Relaxed surfaces of Cu3P (I-43d)

Miller indices refer to the conventional cell with roughly a = 9.3 Å. A slab's termination, or an adsorbate's site, needn't be the most stable one. Unless it was free, the lattice is the bulk crystal's, which may come from another functional.

A (110) slab (48 Cu and 16 P atoms), relaxed in r2SCAN with the first 24 atoms held:
64
Lattice="8.0867 0 0 -2.6956 7.6242 0 0 0 26.8294" pbc="T T F"
Cu 1.79 0.727 11.206
P 1.155 7.352 11.293
Cu 5.344 5.218 11.414
P -0.771 3.812 11.764
P 3.273 3.812 11.764
Cu 1.301 5.218 12.114
P 5.199 7.352 12.235
Cu 5.834 0.727 12.322
Cu 3.559 1.728 12.672
Cu 1.301 2.806 12.806
Cu 3.559 5.641 13.115
Cu 5.344 3.413 13.157
Cu 1.436 0.458 13.673
Cu 1.436 7.142 13.715
Cu -0.484 4.068 14.023
Cu 5.834 5.838 14.157
Cu 6.827 0.024 14.507
P 5.199 1.634 14.594
Cu 1.79 4.872 14.715
P 1.155 2.45 15.065
P -0.192 6.262 15.065
Cu 3.138 1.06 15.416
P 3.851 5.446 15.537
Cu 5.479 3.836 15.623
Cu 4.651 4.224 7.511
Cu 4.709 0.016 7.573
Cu -0.971 3.834 7.727
P 0.197 5.781 7.707
P 5.495 2.202 7.821
P 3.798 6.208 8.004
Cu 1.479 3.927 8.126
Cu 7.302 0.805 8.195
Cu 3.311 2.233 8.288
Cu -2.032 6.165 8.358
P 1.173 1.692 8.838
Cu -0.057 7.604 9.032
Cu 1.875 6.069 9.501
Cu 3.621 4.427 9.659
Cu 5.097 1.046 9.893
Cu 5.918 3.368 9.873
Cu -0.393 5.237 10.046
Cu 4.223 6.946 10.172
Cu 1.437 3.306 10.444
Cu -0.474 1.713 10.813
Cu 7.164 2.03 16.016
Cu -0.057 4.363 16.386
Cu 5.141 0.578 16.658
Cu 2.373 3.281 16.783
Cu 4.679 7.06 16.937
Cu 1.203 0.984 16.957
Cu 0.271 6.795 17.17
Cu 2.402 5.697 17.328
Cu 4.492 4.387 17.797
P 6.595 3.575 17.992
Cu 3.794 2.045 18.471
Cu -1.694 5.772 18.541
Cu 6.412 1.434 18.635
Cu 0.514 4.609 18.703
P 1.892 7.556 18.826
P 0.245 0.197 19.008
Cu 1.243 2.269 19.103
P 2.689 4.019 19.122
Cu 2.432 0.074 19.318
Cu 3.836 6.351 19.257

A (100) slab (72 Cu and 24 P atoms), relaxed in r2SCAN:
96
Lattice="9.3377 0 0 0 9.3377 0 0 0 27.4801" pbc="T T F"
P 6.442 1.704 6.884
P 2.896 2.964 6.884
Cu 4.187 1.175 7.654
Cu 1.572 1.339 7.673
Cu 7.766 3.33 7.673
Cu 5.151 3.494 7.654
Cu 8.339 0.98 8.001
Cu 0.998 3.689 8.001
Cu 3.095 4.979 8.012
Cu 6.621 5.504 8.035
Cu 2.716 8.503 8.035
Cu 6.242 9.027 8.012
Cu 1.188 6.586 8.468
Cu 8.15 7.421 8.468
P 8.78 5.144 8.556
P 0.558 8.863 8.556
Cu 6.058 1.8 9.324
Cu 3.279 2.869 9.324
P 4.931 5.067 9.401
P 4.407 8.94 9.401
Cu 3.417 6.734 9.71
Cu 5.92 7.273 9.71
Cu 1.774 4.881 10.221
Cu 7.564 9.126 10.221
Cu 7.455 5.437 10.413
Cu 1.883 8.569 10.413
Cu 0.309 1.113 10.478
Cu 9.028 3.556 10.478
Cu 4.027 1.194 11
Cu 5.31 3.475 11
P 7.403 2.031 11.095
P 1.935 2.638 11.095
Cu 5.368 5.884 11.71
P 1.961 6.62 11.744
P 7.377 7.386 11.744
Cu 3.969 8.122 11.71
Cu 8.991 5.811 12.241
Cu 0.347 8.195 12.241
Cu 1.939 0.758 12.52
Cu 7.398 3.911 12.52
Cu 7.759 0.374 12.639
Cu 1.579 4.295 12.639
Cu 5.88 1.996 12.977
Cu 3.458 2.673 12.977
P 4.32 0.348 13.343
P 5.018 4.321 13.343
Cu 3.519 6.279 13.348
Cu 5.819 7.727 13.348
P 0.349 0.348 14.137
P 8.989 4.321 14.137
Cu 1.15 6.279 14.132
Cu 8.188 7.727 14.132
Cu 8.127 1.996 14.503
Cu 1.211 2.673 14.503
Cu 6.247 0.374 14.841
Cu 3.09 4.295 14.841
Cu 2.729 0.758 14.96
Cu 6.608 3.911 14.96
Cu 5.016 5.811 15.239
Cu 4.322 8.195 15.239
P 2.708 6.62 15.736
P 6.63 7.386 15.736
Cu 8.638 5.884 15.77
Cu 0.7 8.122 15.77
P 6.603 2.031 16.385
P 2.734 2.638 16.385
Cu 0.642 1.194 16.48
Cu 8.696 3.475 16.48
Cu 4.359 1.113 17.002
Cu 4.978 3.556 17.002
Cu 6.551 5.437 17.067
Cu 2.786 8.569 17.067
Cu 2.895 4.881 17.259
Cu 6.442 9.126 17.259
Cu 1.252 6.734 17.77
Cu 8.086 7.273 17.77
P 9.075 5.067 18.079
P 0.262 8.94 18.079
Cu 7.948 1.8 18.156
Cu 1.39 2.869 18.156
P 5.226 5.144 18.924
P 4.111 8.863 18.924
Cu 3.481 6.586 19.012
Cu 5.857 7.421 19.012
Cu 7.385 5.504 19.445
Cu 1.953 8.503 19.445
Cu 5.667 0.98 19.479
Cu 3.67 3.689 19.479
Cu 1.574 4.979 19.468
Cu 7.764 9.027 19.468
Cu 0.482 1.175 19.826
Cu 3.097 1.339 19.807
Cu 6.241 3.33 19.807
Cu 8.855 3.494 19.826
P 7.564 1.704 20.596
P 1.773 2.964 20.596

A (111) slab (96 Cu and 32 P atoms), relaxed in r2SCAN with the first 48 atoms held:
128
Lattice="13.2055 0 0 6.6027 11.4363 0 0 0 24.568" pbc="T T F"
P 10.375 5.446 10.478
P 16.507 6.262 10.478
P 12.734 11.164 10.478
Cu 14.248 6.618 10.624
Cu 11.813 7.225 10.624
Cu 13.556 9.03 10.624
Cu 15.114 4.27 10.759
Cu 9.346 7.648 10.759
Cu 15.156 10.954 10.759
Cu 12.648 4.539 11.113
Cu 16.156 8.684 11.113
Cu 10.812 9.65 11.113
P 0 0 11.248
Cu 2.259 0.255 11.535
Cu 11.855 1.829 11.535
Cu 5.694 9.352 11.535
P 9.433 1.634 11.826
P 3.301 2.45 11.826
P 7.074 7.352 11.826
Cu 5.56 2.806 11.971
Cu 7.995 3.413 11.971
Cu 6.252 5.218 11.971
Cu 4.694 0.458 12.107
Cu 10.462 3.836 12.107
Cu 4.652 7.142 12.107
Cu 7.161 0.727 12.461
Cu 3.652 4.872 12.461
Cu 8.996 5.838 12.461
P 13.205 7.624 12.596
Cu 14.114 5.54 12.882
Cu 10.946 7.88 12.882
Cu 14.556 9.453 12.882
P 12.734 3.54 13.174
P 16.978 9.258 13.174
P 9.904 10.074 13.174
Cu 13.556 1.406 13.319
Cu 7.645 10.43 13.319
Cu 18.416 11.037 13.319
Cu 9.346 0.024 13.455
Cu 1.951 3.33 13.455
Cu 8.511 8.082 13.455
Cu 2.951 1.06 13.809
Cu 10.812 2.026 13.809
Cu 6.045 8.351 13.809
P 6.603 3.812 13.943
Cu 5.694 1.728 14.23
Cu 8.862 4.068 14.23
Cu 5.252 5.641 14.23
P 0 0 7.242
Cu 11.284 1.046 7.545
Cu 1.867 1.141 7.545
P 3.99 1.642 7.537
P 9.789 2.635 7.537
P 6.029 7.16 7.537
Cu 6.657 9.249 7.545
Cu 8.658 0.611 8.121
Cu 7.697 2.878 8.139
Cu 5.246 3.332 8.139
Cu 2.803 3.633 8.121
Cu 6.865 5.227 8.139
Cu 8.348 7.193 8.121
Cu 14.598 5.661 8.255
Cu 10.809 7.4 8.255
Cu 14.21 9.811 8.255
Cu 5.987 0.797 8.417
Cu 9.522 4.786 8.417
Cu 4.3 5.853 8.417
P 13.205 7.624 8.381
Cu 12.195 5.499 8.84
Cu 15.551 7.812 8.84
Cu 11.87 9.562 8.84
P 13.735 3.679 9.025
P 9.524 9.138 9.025
P 16.357 10.055 9.025
Cu 3.74 0.02 9.23
Cu 13.078 1.468 9.246
Cu 11.318 3.229 9.23
Cu 4.75 8.187 9.23
Cu 18.601 10.592 9.246
Cu 7.937 10.813 9.246
Cu 10.32 1.031 9.822
Cu 2.336 1.983 9.822
Cu 7.152 8.422 9.822
P 6.603 3.812 9.97
Cu 7.478 1.689 10.244
Cu 4.326 4.116 10.244
Cu 8.004 5.632 10.244
Cu 11.269 4.588 14.526
Cu 16.803 7.465 14.526
Cu 11.545 10.819 14.526
P 15.977 5.305 14.599
P 9.811 6.384 14.599
P 13.828 11.184 14.599
Cu 13.66 4.146 15.19
Cu 14.432 6.836 15.203
Cu 11.909 6.956 15.203
Cu 9.966 8.97 15.19
Cu 13.275 9.081 15.203
Cu 15.991 9.757 15.19
P 0 0 15.303
Cu 10.931 0.461 15.656
Cu 1.536 1.74 15.656
Cu 7.341 9.236 15.656
Cu 7.577 2.71 15.869
Cu 5.161 3.519 15.869
Cu 7.07 5.207 15.869
P 3.879 1.667 15.983
P 9.823 2.525 15.983
P 6.107 7.244 15.983
Cu 8.578 0.475 16.317
Cu 2.725 3.77 16.317
Cu 8.505 7.192 16.317
Cu 6.027 0.777 16.388
Cu 9.519 4.831 16.388
Cu 4.262 5.828 16.388
Cu 11.667 3.47 16.787
Cu 17.572 8.369 16.787
Cu 10.377 11.033 16.787
Cu 12.858 1.398 17.143
Cu 13.104 5.456 17.131
P 13.205 7.624 17.066
Cu 15.133 8.621 17.131
Cu 11.379 8.796 17.131
Cu 18.772 10.436 17.143
Cu 7.987 11.039 17.143
P 13.885 3.376 17.443
P 9.187 9.16 17.443
P 16.545 10.337 17.443

A (310) slab (96 Cu and 32 P atoms), relaxed in r2SCAN with the first 54 atoms held:
128
Lattice="9.3377 0 0 -4.6688 14.7641 0 0 0 26.3099" pbc="T T F"
Cu 1.132 0.637 10.899
Cu 1.627 4.724 10.907
Cu 3.537 1.287 11.116
Cu -0.342 2.662 11.052
Cu 5.376 2.986 11.235
Cu 7.346 4.541 11.231
P 5.002 5.484 11.151
P -0.333 6.116 11.362
Cu -2.677 9.417 11.365
P 2.001 13.498 11.362
Cu 3.042 6.871 11.623
Cu 3.042 9.37 11.734
P 2.001 2.742 11.995
Cu 6.661 6.823 11.992
P -0.333 10.124 11.995
Cu -1.992 11.7 12.126
Cu -3.961 13.255 12.122
Cu 8.206 0.19 12.241
P 5.002 10.756 12.206
Cu -0.342 13.578 12.305
Cu 1.627 11.517 12.45
Cu 5.8 0.839 12.458
P 7.336 2.531 12.627
Cu 3.466 4.605 12.606
Cu -0.707 8.065 12.928
Cu 5.011 8.434 12.976
Cu 1.203 5.947 13.054
Cu 0.342 1.901 13.334
Cu 5.872 4.388 13.256
Cu 3.961 2.27 13.382
Cu -1.203 5.73 13.704
P 2.668 7.804 13.682
Cu 1.132 9.495 13.852
Cu 1.627 13.582 13.86
Cu -0.342 11.521 14.005
Cu 3.537 10.145 14.069
P -4.336 14.343 14.104
Cu 5.376 11.844 14.188
Cu -1.992 13.399 14.184
P 4.336 0.211 14.315
Cu 1.992 3.512 14.318
P 6.67 7.593 14.315
Cu 7.711 0.965 14.576
Cu 7.711 3.464 14.687
Cu 1.992 0.917 14.945
P 4.336 4.219 14.948
P 2.001 11.601 14.948
Cu 2.677 5.794 15.079
Cu 0.707 7.349 15.075
P 0.333 4.851 15.159
Cu -1.132 9.048 15.194
Cu 4.326 7.673 15.258
Cu 6.296 5.611 15.402
Cu 5.8 9.698 15.411
P 7.05 4.811 7.265
Cu -0.015 5.083 7.47
Cu 5.771 2.916 7.64
Cu -4.394 14.361 7.786
P 0.549 11.29 7.897
Cu 6.056 6.695 7.963
Cu -0.993 7.668 8
P 2.135 4.914 8.066
Cu 4.303 8.462 8.236
P 4.116 12.35 8.185
Cu 0.9 9.059 8.415
Cu 5.486 10.631 8.411
Cu 2.249 1.032 8.642
Cu -1.289 10.187 8.623
Cu 2.873 10.475 8.558
P 4.512 1.405 8.65
Cu 6.846 0.96 8.793
Cu 7.898 3.292 8.848
P 6.466 8.698 8.874
P -0.203 1.365 8.992
Cu 1.052 3.216 8.985
Cu 1.88 12.743 9.058
Cu 3.546 3.406 9.16
Cu 3.607 6.104 9.245
Cu 1.081 6.672 9.241
Cu -0.856 12.514 9.212
Cu 5.737 4.641 9.259
Cu -1.31 5.753 9.341
Cu -3.414 12.729 9.553
P 2.631 8.349 9.676
Cu 3.781 14.101 9.972
Cu 0.462 14.531 10.074
Cu 0.912 10.687 10.237
Cu -0.596 8.268 10.409
Cu 5.059 7.765 10.462
Cu 3.613 11.72 10.718
P -1.925 13.773 10.787
P -1.925 11.326 15.522
Cu 3.613 13.379 15.592
Cu 0.39 2.57 15.848
Cu 4.073 2.067 15.901
Cu 0.912 14.412 16.073
Cu 0.462 10.568 16.236
Cu 3.781 10.998 16.338
P 7.3 1.985 16.633
Cu -3.414 12.37 16.756
Cu 3.359 4.582 16.969
Cu 5.749 3.663 17.069
Cu -1.062 4.231 17.065
Cu 1.068 5.694 17.051
Cu -1.123 6.929 17.15
Cu -0.856 12.585 17.097
Cu 5.72 7.119 17.325
P 4.466 8.97 17.317
Cu 1.88 12.356 17.252
P 1.797 1.637 17.436
Cu 3.229 7.043 17.462
Cu 2.178 9.375 17.517
Cu 3.38 0.148 17.687
P -0.157 8.93 17.66
Cu -2.419 9.303 17.668
Cu 2.873 14.625 17.752
Cu 5.569 1.276 17.895
Cu -3.852 14.468 17.899
Cu -0.366 1.873 18.073
P 4.116 12.749 18.125
P 6.804 5.421 18.244
Cu 3.676 2.667 18.31
Cu 1.387 3.64 18.346
P 0.549 13.809 18.413
Cu 4.944 10.738 18.524
Cu 1.102 7.419 18.67
Cu 4.654 5.252 18.84
P 2.381 5.524 19.045
